Relaxed structures from a DFT study of As on Al's site at the intrinsic stacking fault on (111) in AlP (F-43m)

They can include metastable forms, forms that only their symmetry keeps from distorting, and reference structures, such as a clean host or a free molecule. Many lattices were held, and may come from another functional. Learned potentials proposed many of the starting structures, and made any amorphous part.

The perfect crystal (AlP), relaxed in r2SCAN with the lattice free:
{"group": "F-43m", "cell": {"a": 5.472}, "sites": [["Al", "4a", 0, 0, 0], ["P", "4c", 0.25, 0.25, 0.25]]}

A periodic cell with the fault and no guest (8 Al and 8 P atoms), relaxed in r2SCAN:
16
Lattice="3.8695 0 0 1.9347 3.3511 0 0 0 25.2968" pbc="T T T"
P 0 0 2.358
Al 3.869 2.234 3.148
P 3.869 2.234 5.518
Al 1.935 1.117 6.307
P 1.935 1.117 8.677
Al 0 0 9.471
P 0 0 11.848
Al 1.935 1.117 12.642
P 1.935 1.117 15.019
Al 0 0 15.807
P 0 0 18.177
Al 3.869 2.234 18.966
P 3.869 2.234 21.336
Al 1.935 1.117 22.125
P 1.935 1.117 24.496
Al 0 0 25.285

A periodic cell with the fault and a point defect at one site (95 Al, 1 As and 96 P atoms), relaxed in r2SCAN:
192
Lattice="11.6084 -6.7021 0 0 13.4042 0 0 0 25.2968" pbc="T T T"
P 11.606 -6.701 2.355
P 9.673 -3.35 2.357
P 5.802 -3.349 2.354
P 3.867 0.001 2.355
P 7.736 0.001 2.354
P 11.607 0 2.354
P 1.933 3.352 2.355
P 5.801 3.352 2.356
P 9.672 3.352 2.354
P 3.868 6.703 2.354
P 7.738 6.704 2.354
P 1.933 10.056 2.357
Al 7.737 -4.466 3.143
Al 1.933 -1.114 3.147
Al 5.802 -1.115 3.144
Al 9.671 -1.115 3.142
Al 0 2.234 3.146
Al 3.866 2.234 3.146
Al 7.737 2.236 3.142
Al 11.607 2.234 3.143
Al 1.933 5.586 3.144
Al 5.803 5.587 3.142
Al 9.672 5.586 3.144
Al 3.868 8.937 3.142
P 7.736 -4.465 5.511
P 1.933 -1.113 5.517
P 5.801 -1.115 5.514
P 9.67 -1.115 5.511
P 0.001 2.234 5.516
P 3.865 2.234 5.517
P 7.739 2.237 5.51
P 11.607 2.233 5.512
P 1.933 5.585 5.514
P 5.804 5.588 5.511
P 9.673 5.587 5.514
P 3.867 8.935 5.511
Al 9.67 -5.581 6.299
Al 7.736 -2.232 6.302
Al 11.603 -2.232 6.299
Al 1.933 1.118 6.317
Al 5.805 1.122 6.298
Al 9.672 1.118 6.302
Al 3.872 4.47 6.299
Al 7.738 4.47 6.301
Al 1.933 7.819 6.302
Al 5.803 7.821 6.302
Al 0 11.168 6.299
Al 3.866 11.168 6.299
P 9.665 -5.578 8.666
P 7.734 -2.231 8.672
P 11.599 -2.23 8.666
P 1.933 1.118 8.698
P 5.809 1.123 8.666
P 9.672 1.118 8.67
P 3.875 4.472 8.667
P 7.74 4.471 8.671
P 1.933 7.817 8.672
P 5.802 7.821 8.67
P -0.001 11.163 8.667
P 3.866 11.163 8.666
Al 9.668 -3.348 9.465
Al 3.885 -0.009 9.452
Al 7.738 0.003 9.468
Al 11.605 0.001 9.467
Al 1.933 3.372 9.451
Al 5.806 3.354 9.464
Al 9.672 3.351 9.467
Al 3.869 6.704 9.467
Al 7.736 6.704 9.467
Al 11.589 6.694 9.451
Al 1.933 10.051 9.465
Al 5.802 10.053 9.468
P 9.671 -3.35 11.844
P 3.988 -0.069 11.811
P 7.755 -0.003 11.844
P 11.601 0.019 11.843
P 9.66 3.339 11.843
P 5.803 3.352 11.843
P 1.932 3.494 11.809
P 11.485 6.632 11.81
P 3.874 6.72 11.844
P 7.72 6.699 11.843
P 5.815 10.04 11.844
P 1.933 10.054 11.844
Al 7.736 -2.232 12.638
Al 11.585 -2.204 12.644
As 1.932 1.118 12.618
Al 5.838 1.122 12.644
Al 9.672 1.118 12.643
Al 11.592 4.435 12.645
Al 3.89 4.498 12.644
Al 7.738 4.47 12.637
Al 1.933 7.819 12.638
Al 5.803 7.82 12.643
Al 9.637 7.824 12.644
Al 3.882 11.137 12.645
P 7.737 -2.233 15.017
P 11.603 -2.228 15.018
P 5.808 1.118 15.018
P 9.671 1.118 15.02
P 3.871 4.473 15.018
P 7.738 4.469 15.016
P 11.604 4.463 15.019
P 1.933 7.82 15.016
P 5.802 7.819 15.021
P 9.666 7.821 15.018
P 3.87 11.165 15.018
P 1.933 1.119 15.115
Al 5.806 -3.353 15.809
Al 9.67 -3.349 15.807
Al 3.887 -0.011 15.812
Al 7.74 -0.001 15.809
Al 11.606 0.005 15.809
Al 9.668 3.35 15.809
Al 1.932 3.375 15.813
Al 5.805 3.353 15.807
Al 3.868 6.707 15.809
Al 7.734 6.701 15.809
Al 11.587 6.692 15.813
Al 1.933 10.052 15.807
P 5.804 -3.351 18.178
P 9.671 -3.35 18.176
P 3.873 -0.002 18.18
P 7.738 0 18.178
P 11.607 0.002 18.178
P 1.933 3.358 18.181
P 5.802 3.352 18.175
P 9.67 3.351 18.178
P 3.867 6.705 18.178
P 7.736 6.702 18.178
P 11.601 6.699 18.181
P 1.933 10.053 18.176
Al 7.738 -4.468 18.966
Al 11.606 -4.467 18.962
Al 1.933 -1.117 18.962
Al 5.806 -1.119 18.972
Al 9.673 -1.116 18.966
Al 3.868 2.235 18.963
Al 7.736 2.234 18.966
Al 11.606 2.236 18.966
Al 1.933 5.591 18.971
Al 5.801 5.586 18.966
Al 9.667 5.583 18.971
Al 3.868 8.938 18.966
P 7.738 -4.467 21.335
P 11.607 -4.467 21.332
P 1.932 -1.116 21.332
P 5.804 -1.117 21.34
P 9.672 -1.117 21.335
P 3.867 2.235 21.333
P 7.736 2.234 21.335
P 11.606 2.235 21.335
P 1.933 5.588 21.339
P 5.802 5.587 21.335
P 9.669 5.585 21.339
P 3.867 8.938 21.335
Al 9.672 -5.584 22.124
Al 3.867 -2.232 22.124
Al 7.739 -2.234 22.126
Al 11.607 -2.234 22.124
Al 1.933 1.118 22.122
Al 5.801 1.119 22.124
Al 9.672 1.118 22.124
Al 3.868 4.469 22.124
Al 7.735 4.468 22.126
Al 11.606 4.469 22.124
Al 1.933 7.822 22.126
Al 5.802 7.821 22.124
P 9.672 -5.584 24.493
P 3.867 -2.232 24.493
P 7.738 -2.234 24.495
P 11.607 -2.234 24.493
P 1.932 1.118 24.492
P 5.801 1.118 24.493
P 9.672 1.117 24.493
P 3.867 4.47 24.493
P 7.736 4.469 24.494
P 11.606 4.469 24.493
P 1.933 7.822 24.495
P 5.803 7.821 24.493
Al 11.607 -6.701 25.282
Al 9.673 -3.351 25.284
Al 5.802 -3.349 25.282
Al 3.867 0.002 25.282
Al 7.736 0.001 25.281
Al 11.607 0.001 25.282
Al 1.933 3.352 25.282
Al 5.801 3.352 25.283
Al 9.671 3.352 25.281
Al 3.868 6.704 25.281
Al 7.737 6.703 25.281
Al 1.933 10.056 25.284

A periodic cell with the fault and a point defect at one site (95 Al, 1 As and 96 P atoms), relaxed in r2SCAN:
192
Lattice="11.6084 -6.7021 0 0 13.4042 0 0 0 25.2968" pbc="T T T"
P 5.795 -3.346 2.35
P 9.67 -3.349 2.353
P 0 0 2.361
P 3.874 0.002 2.353
P 7.739 0 2.359
P 9.674 3.346 2.353
P 1.939 3.353 2.353
P 5.814 3.356 2.35
P 0 6.691 2.35
P 3.87 6.702 2.359
P 7.735 6.704 2.353
P 1.935 10.048 2.353
Al 7.729 -4.462 3.128
Al 1.941 -1.121 3.134
Al 5.805 -1.116 3.147
Al 9.673 -1.117 3.147
Al 0 2.241 3.134
Al 3.88 2.24 3.128
Al 7.74 2.233 3.147
Al 1.937 5.585 3.147
Al 5.804 5.586 3.147
Al 9.668 5.581 3.134
Al 0 8.924 3.128
Al 3.869 8.935 3.147
P 7.715 -4.454 5.492
P 1.951 -1.126 5.503
P 5.809 -1.116 5.521
P 9.671 -1.114 5.521
P 3.894 2.248 5.492
P 7.738 2.229 5.521
P 0 2.252 5.503
P 1.938 5.589 5.521
P 5.8 5.586 5.521
P 9.658 5.576 5.504
P 0 8.908 5.492
P 3.871 8.931 5.521
Al 1.959 1.131 6.25
Al 9.65 -5.572 6.251
Al 3.879 -2.239 6.301
Al 7.742 -2.234 6.312
Al 5.803 1.114 6.312
Al 9.672 1.119 6.312
Al 0 4.478 6.301
Al 3.867 4.468 6.312
Al 7.73 4.463 6.301
Al 1.937 7.821 6.312
Al 5.806 7.817 6.312
Al 0 11.143 6.25
As 0 -0.001 8.2
P 9.612 -5.549 8.649
P 1.998 1.153 8.648
P 0 11.098 8.649
P 3.886 -2.244 8.676
P 7.756 -2.247 8.686
P 5.786 1.109 8.686
P 9.676 1.137 8.686
P 0 4.487 8.676
P 3.854 4.456 8.686
P 7.723 4.458 8.676
P 1.932 7.839 8.686
P 5.823 7.811 8.686
Al 5.82 -3.36 9.497
Al 9.705 -3.319 9.53
Al 3.882 -0.043 9.53
Al 7.739 0 9.488
Al 5.789 3.342 9.497
Al 1.904 3.383 9.53
Al 9.631 3.362 9.53
Al 0 6.72 9.497
Al 3.87 6.702 9.488
Al 7.727 6.659 9.53
Al 1.978 10.064 9.53
P 0 0 11.732
P 5.807 -3.353 11.866
P 9.681 -3.37 11.885
P 3.85 0.003 11.885
P 7.739 0 11.86
P 1.928 3.332 11.885
P 5.802 3.35 11.866
P 9.687 3.366 11.885
P 0 6.704 11.866
P 3.87 6.702 11.86
P 7.759 6.706 11.885
P 1.922 10.068 11.886
Al 9.768 -5.64 12.653
Al 3.869 -2.234 12.664
Al 7.747 -2.239 12.657
Al 1.841 1.062 12.653
Al 5.796 1.112 12.657
Al 9.674 1.126 12.657
Al 0 4.467 12.664
Al 3.861 4.463 12.657
Al 7.74 4.468 12.664
Al 1.935 7.828 12.657
Al 5.813 7.814 12.657
Al 0 11.279 12.653
P 9.671 -5.583 15.036
P 3.871 -2.234 15.038
P 7.74 -2.234 15.032
P 1.938 1.119 15.036
P 5.805 1.116 15.032
P 9.673 1.118 15.032
P 0 4.469 15.037
P 3.869 4.468 15.032
P 7.739 4.467 15.038
P 1.936 7.82 15.032
P 5.805 7.818 15.032
P 0 11.167 15.036
Al 5.805 -3.351 15.817
Al 9.674 -3.357 15.818
Al 0 0 15.81
Al 3.865 0.003 15.818
Al 7.739 0 15.815
Al 1.936 3.345 15.818
Al 5.804 3.351 15.817
Al 9.679 3.353 15.818
Al 0 6.703 15.817
Al 3.87 6.702 15.815
Al 7.744 6.705 15.818
Al 1.93 10.056 15.818
P 5.807 -3.352 18.186
P 9.675 -3.35 18.188
P 0 0 18.184
P 3.871 -0.001 18.188
P 7.739 0 18.185
P 5.803 3.35 18.186
P 1.935 3.352 18.188
P 9.673 3.351 18.188
P 0.001 6.704 18.186
P 3.87 6.702 18.185
P 7.738 6.701 18.188
P 1.937 10.053 18.188
Al 7.741 -4.469 18.972
Al 1.933 -1.116 18.97
Al 5.805 -1.118 18.97
Al 9.675 -1.116 18.97
Al 0.001 2.232 18.97
Al 3.868 2.233 18.972
Al 7.739 2.234 18.97
Al 1.935 5.586 18.97
Al 5.804 5.584 18.97
Al 9.676 5.586 18.97
Al 0 8.938 18.972
Al 3.871 8.936 18.97
P 7.74 -4.469 21.342
P 1.934 -1.117 21.341
P 5.805 -1.117 21.34
P 9.674 -1.117 21.34
P 0 2.233 21.341
P 3.869 2.234 21.342
P 7.739 2.233 21.34
P 1.935 5.586 21.34
P 5.804 5.585 21.34
P 9.675 5.585 21.341
P 0 8.937 21.342
P 3.87 8.936 21.34
Al 9.675 -5.586 22.127
Al 3.869 -2.234 22.122
Al 7.74 -2.234 22.125
Al 1.934 1.117 22.127
Al 5.805 1.117 22.125
Al 9.674 1.117 22.125
Al 0 4.467 22.122
Al 3.87 4.468 22.125
Al 7.74 4.468 22.122
Al 1.935 7.819 22.125
Al 5.804 7.819 22.125
Al 0 11.171 22.127
P 9.674 -5.585 24.498
P 3.867 -2.233 24.492
P 7.738 -2.233 24.496
P 1.935 1.117 24.498
P 5.806 1.118 24.496
P 9.674 1.115 24.496
P 0 4.465 24.492
P 3.871 4.469 24.496
P 7.742 4.469 24.492
P 1.935 7.817 24.496
P 5.803 7.82 24.496
P 0 11.17 24.498
Al 9.673 -3.35 25.279
Al 5.801 -3.349 25.277
Al 0 0 25.285
Al 3.871 0 25.279
Al 7.739 0 25.283
Al 9.674 3.349 25.279
Al 1.936 3.352 25.279
Al 5.809 3.353 25.277
Al 0 6.697 25.277
Al 3.87 6.702 25.283
Al 7.738 6.702 25.279
Al 1.935 10.052 25.279

A periodic cell with the fault and a point defect at one site (95 Al, 1 As and 96 P atoms), relaxed in r2SCAN:
192
Lattice="11.6084 -6.7021 0 0 13.4042 0 0 0 25.2968" pbc="T T T"
P 5.801 -3.35 2.348
P 5.812 3.353 2.348
P 0.003 6.694 2.348
P 9.676 -3.353 2.351
P 0.002 -0.001 2.354
P 3.872 -0.001 2.351
P 7.742 -0.002 2.355
P 1.938 3.349 2.351
P 9.677 3.349 2.351
P 3.872 6.701 2.355
P 7.742 6.701 2.351
P 1.937 10.051 2.351
Al 7.735 -4.466 3.132
Al 1.938 -1.119 3.14
Al 5.806 -1.118 3.142
Al 9.676 -1.12 3.142
Al 0.003 2.234 3.141
Al 3.878 2.236 3.132
Al 7.743 2.233 3.142
Al 1.938 5.582 3.142
Al 5.808 5.585 3.142
Al 9.675 5.583 3.141
Al 0.003 8.927 3.131
Al 3.871 8.935 3.142
P 7.732 -4.464 5.498
P 1.939 -1.12 5.512
P 5.806 -1.117 5.513
P 9.676 -1.121 5.513
P 0.003 2.234 5.512
P 3.882 2.238 5.498
P 7.743 2.233 5.512
P 1.938 5.581 5.512
P 5.808 5.585 5.513
P 9.676 5.583 5.512
P 0.003 8.922 5.498
P 3.87 8.935 5.513
Al 9.665 -5.58 6.277
Al 3.874 -2.236 6.303
Al 7.74 -2.235 6.301
Al 1.949 1.122 6.277
Al 5.809 1.116 6.301
Al 9.676 1.113 6.301
Al 0.003 4.468 6.303
Al 3.874 4.467 6.301
Al 7.741 4.466 6.303
Al 1.937 7.815 6.301
Al 5.806 7.819 6.301
Al 0.003 11.155 6.276
P 9.569 -5.524 8.632
P 2.046 1.179 8.631
P 0.003 11.041 8.63
P 3.872 -2.236 8.674
P 7.731 -2.226 8.672
P 5.82 1.12 8.671
P 9.673 1.101 8.671
P 0.003 4.467 8.674
P 3.883 4.476 8.671
P 7.742 4.467 8.674
P 1.941 7.803 8.671
P 5.794 7.822 8.672
Al 5.807 -3.352 9.471
Al 9.665 -3.326 9.475
As 0.003 -0.002 9.47
Al 3.901 -0.005 9.475
Al 7.741 -0.002 9.469
Al 5.807 3.35 9.47
Al 9.659 3.326 9.475
Al 1.949 3.376 9.475
Al 0.003 6.7 9.47
Al 3.872 6.7 9.469
Al 7.713 6.697 9.475
Al 1.955 10.028 9.474
P 5.806 -3.352 11.848
P 9.675 -3.35 11.85
P 3.874 -0.001 11.849
P 7.741 -0.001 11.847
P 5.806 3.35 11.848
P 9.675 3.348 11.849
P 1.938 3.352 11.85
P 0.002 6.701 11.848
P 3.872 6.701 11.847
P 7.739 6.701 11.85
P 1.938 10.05 11.849
P 0.002 -0.001 11.994
Al 3.872 -2.236 12.645
Al 7.74 -2.233 12.643
Al 5.809 1.116 12.643
Al 9.675 1.114 12.643
Al 0.002 4.468 12.645
Al 3.873 4.469 12.643
Al 7.74 4.466 12.645
Al 1.938 7.816 12.643
Al 5.804 7.818 12.643
Al 9.657 -5.575 12.665
Al 1.956 1.127 12.665
Al 0.002 11.148 12.664
P 9.664 -5.579 15.037
P 3.87 -2.234 15.021
P 7.739 -2.234 15.02
P 1.948 1.123 15.036
P 5.809 1.117 15.019
P 9.676 1.113 15.019
P 0.002 4.465 15.022
P 3.874 4.468 15.02
P 7.743 4.468 15.022
P 1.937 7.816 15.019
P 5.804 7.819 15.019
P 0.002 11.156 15.036
Al 5.805 -3.351 15.807
Al 9.672 -3.347 15.815
Al 0.002 -0.001 15.793
Al 3.878 -0.001 15.815
Al 7.741 -0.001 15.807
Al 9.673 3.344 15.815
Al 1.94 3.356 15.815
Al 5.808 3.351 15.807
Al 0.002 6.7 15.807
Al 3.872 6.701 15.807
Al 7.735 6.701 15.815
Al 1.94 10.046 15.815
P 5.807 -3.352 18.176
P 9.676 -3.35 18.182
P 0.002 -0.001 18.167
P 3.874 -0.002 18.182
P 7.741 -0.001 18.176
P 5.806 3.35 18.176
P 9.673 3.349 18.182
P 1.937 3.353 18.182
P 0.002 6.702 18.176
P 3.871 6.701 18.176
P 7.739 6.7 18.182
P 1.939 10.051 18.182
Al 7.741 -4.469 18.966
Al 1.935 -1.117 18.963
Al 5.808 -1.119 18.967
Al 9.676 -1.116 18.967
Al 0.002 2.231 18.963
Al 3.872 2.233 18.966
Al 7.739 2.232 18.967
Al 1.937 5.587 18.967
Al 5.804 5.583 18.967
Al 9.678 5.585 18.963
Al 0.002 8.935 18.966
Al 3.873 8.934 18.967
P 7.741 -4.469 21.335
P 1.936 -1.117 21.332
P 5.807 -1.118 21.335
P 9.675 -1.117 21.335
P 0.002 2.232 21.332
P 3.871 2.233 21.335
P 7.74 2.232 21.335
P 1.937 5.585 21.335
P 5.805 5.584 21.335
P 9.677 5.584 21.332
P 0.002 8.935 21.335
P 3.872 8.934 21.335
Al 9.677 -5.587 22.121
Al 3.871 -2.235 22.119
Al 7.741 -2.235 22.123
Al 1.937 1.116 22.122
Al 5.806 1.116 22.123
Al 9.676 1.116 22.123
Al 0.002 4.466 22.119
Al 3.871 4.467 22.123
Al 7.742 4.467 22.119
Al 1.937 7.819 22.123
Al 5.807 7.818 22.123
Al 0.002 11.17 22.122
P 9.676 -5.587 24.491
P 3.87 -2.234 24.488
P 7.741 -2.235 24.492
P 1.937 1.116 24.491
P 5.807 1.116 24.492
P 9.676 1.115 24.492
P 0.002 4.465 24.488
P 3.872 4.467 24.492
P 7.743 4.468 24.488
P 1.937 7.818 24.492
P 5.806 7.818 24.492
P 0.002 11.169 24.491
Al 5.804 -3.351 25.276
Al 9.676 -3.353 25.279
Al 0.002 -0.001 25.28
Al 3.871 -0.001 25.279
Al 7.741 -0.001 25.281
Al 1.937 3.35 25.279
Al 9.676 3.35 25.279
Al 5.809 3.351 25.277
Al 0.002 6.698 25.276
Al 3.872 6.701 25.281
Al 7.742 6.701 25.279
Al 1.937 10.052 25.279

A periodic cell with the fault and a point defect at one site (95 Al, 1 As and 96 P atoms), relaxed in r2SCAN:
192
Lattice="11.6084 -6.7021 0 0 13.4042 0 0 0 25.2968" pbc="T T T"
P 5.807 -3.353 2.358
P 9.676 -3.353 2.357
P 0.002 -0.001 2.355
P 3.871 -0.001 2.357
P 7.741 -0.001 2.355
P 1.936 3.349 2.357
P 5.805 3.349 2.358
P 9.676 3.351 2.357
P 0.002 6.703 2.358
P 3.871 6.701 2.355
P 7.741 6.701 2.357
P 1.936 10.053 2.357
Al 7.742 -4.47 3.147
Al 1.936 -1.118 3.146
Al 5.806 -1.118 3.144
Al 9.675 -1.118 3.144
Al 0.002 2.233 3.146
Al 3.871 2.233 3.147
Al 7.741 2.233 3.144
Al 1.937 5.584 3.144
Al 5.806 5.584 3.144
Al 9.676 5.585 3.146
Al 0.002 8.936 3.147
Al 3.871 8.935 3.144
P 7.742 -4.47 5.517
P 1.937 -1.118 5.516
P 5.806 -1.117 5.513
P 9.675 -1.118 5.513
P 0.002 2.232 5.516
P 3.87 2.232 5.517
P 7.741 2.233 5.513
P 1.937 5.584 5.513
P 5.806 5.585 5.513
P 9.676 5.585 5.516
P 0.002 8.937 5.516
P 3.871 8.935 5.513
Al 9.677 -5.587 6.307
Al 3.873 -2.236 6.3
Al 7.74 -2.235 6.302
Al 1.936 1.115 6.307
Al 5.807 1.117 6.302
Al 9.676 1.115 6.302
Al 0.002 4.468 6.3
Al 3.872 4.467 6.302
Al 7.74 4.467 6.3
Al 1.937 7.817 6.302
Al 5.806 7.819 6.302
Al 0.002 11.171 6.306
P 9.677 -5.587 8.678
P 3.874 -2.237 8.668
P 7.74 -2.234 8.671
P 1.936 1.115 8.677
P 5.808 1.117 8.671
P 9.676 1.115 8.67
P 0.002 4.469 8.668
P 3.873 4.467 8.671
P 7.74 4.466 8.668
P 1.937 7.816 8.671
P 5.805 7.818 8.671
P 0.003 11.17 8.677
Al 5.808 -3.353 9.467
Al 9.676 -3.349 9.464
Al 0.003 -0.002 9.481
Al 3.875 -0.004 9.463
Al 7.742 -0.001 9.467
Al 9.673 3.349 9.463
Al 1.937 3.353 9.462
Al 5.806 3.35 9.467
Al 0.002 6.701 9.467
Al 3.872 6.701 9.467
Al 7.739 6.699 9.464
Al 1.941 10.05 9.463
P 5.81 -3.355 11.844
P 9.678 -3.344 11.838
P 3.88 -0.007 11.837
P 7.742 -0.001 11.843
P 5.804 3.348 11.844
P 9.669 3.346 11.837
P 1.936 3.358 11.837
P 0.003 6.704 11.844
P 3.873 6.7 11.843
P 7.735 6.695 11.838
P 1.947 10.048 11.838
P 0.003 -0.001 11.867
Al 9.66 -5.577 12.62
Al 3.876 -2.237 12.636
Al 7.742 -2.234 12.638
Al 1.955 1.125 12.619
Al 5.808 1.115 12.638
Al 9.675 1.115 12.638
Al 0.003 4.47 12.636
Al 3.872 4.468 12.638
Al 7.739 4.464 12.636
Al 1.939 7.817 12.638
Al 5.806 7.816 12.638
Al 0.004 11.149 12.619
P 9.553 -5.515 14.977
P 3.875 -2.237 15.014
P 7.731 -2.223 15.015
P 5.824 1.118 15.015
P 9.671 1.099 15.014
P 2.063 1.187 14.977
P 0.003 4.468 15.015
P 3.884 4.479 15.014
P 7.741 4.465 15.015
P 1.944 7.801 15.015
P 5.791 7.82 15.015
P 0.003 11.024 14.977
Al 5.81 -3.354 15.803
Al 9.665 -3.321 15.808
As 0.003 -0.002 15.782
Al 3.907 -0.007 15.808
Al 7.742 -0.002 15.808
Al 5.806 3.348 15.803
Al 9.655 3.322 15.808
Al 1.95 3.382 15.808
Al 0.004 6.702 15.803
Al 3.873 6.7 15.808
Al 7.708 6.695 15.809
Al 1.96 10.025 15.808
P 5.807 -3.353 18.174
P 9.674 -3.348 18.177
P 3.878 -0.002 18.176
P 7.742 -0.002 18.179
P 5.807 3.349 18.174
P 9.673 3.344 18.176
P 1.94 3.355 18.176
P 0.003 6.7 18.174
P 3.873 6.701 18.179
P 7.737 6.7 18.177
P 1.94 10.047 18.176
P 0.003 -0.002 18.269
Al 7.74 -4.469 18.965
Al 1.958 -1.13 18.975
Al 5.81 -1.121 18.969
Al 9.677 -1.115 18.969
Al 3.874 2.233 18.965
Al 7.738 2.23 18.969
Al 0.003 2.254 18.974
Al 1.938 5.588 18.969
Al 5.804 5.581 18.969
Al 9.657 5.572 18.975
Al 0.003 8.933 18.965
Al 3.876 8.933 18.969
P 7.741 -4.47 21.334
P 1.942 -1.121 21.342
P 5.807 -1.12 21.338
P 9.676 -1.117 21.338
P 0.002 2.239 21.342
P 3.872 2.233 21.334
P 7.739 2.232 21.338
P 1.936 5.585 21.338
P 5.806 5.583 21.338
P 9.67 5.581 21.342
P 0.002 8.935 21.334
P 3.873 8.935 21.338
Al 9.675 -5.586 22.124
Al 3.876 -2.238 22.132
Al 7.742 -2.236 22.125
Al 1.937 1.116 22.123
Al 5.805 1.115 22.126
Al 9.676 1.117 22.125
Al 0.002 4.472 22.132
Al 3.871 4.466 22.125
Al 7.737 4.464 22.132
Al 1.937 7.819 22.125
Al 5.807 7.817 22.125
Al 0.002 11.168 22.124
P 9.675 -5.586 24.493
P 3.873 -2.236 24.5
P 7.741 -2.236 24.495
P 1.936 1.116 24.493
P 5.805 1.116 24.495
P 9.676 1.117 24.494
P 0.002 4.469 24.5
P 3.871 4.467 24.494
P 7.739 4.466 24.5
P 1.936 7.819 24.495
P 5.807 7.818 24.495
P 0.002 11.169 24.493
Al 5.808 -3.353 25.286
Al 9.675 -3.352 25.284
Al 0.002 -0.001 25.282
Al 3.871 -0.001 25.284
Al 7.741 -0.001 25.282
Al 1.937 3.35 25.284
Al 5.804 3.349 25.286
Al 9.676 3.35 25.284
Al 0.002 6.703 25.286
Al 3.871 6.701 25.282
Al 7.741 6.701 25.284
Al 1.936 10.052 25.284
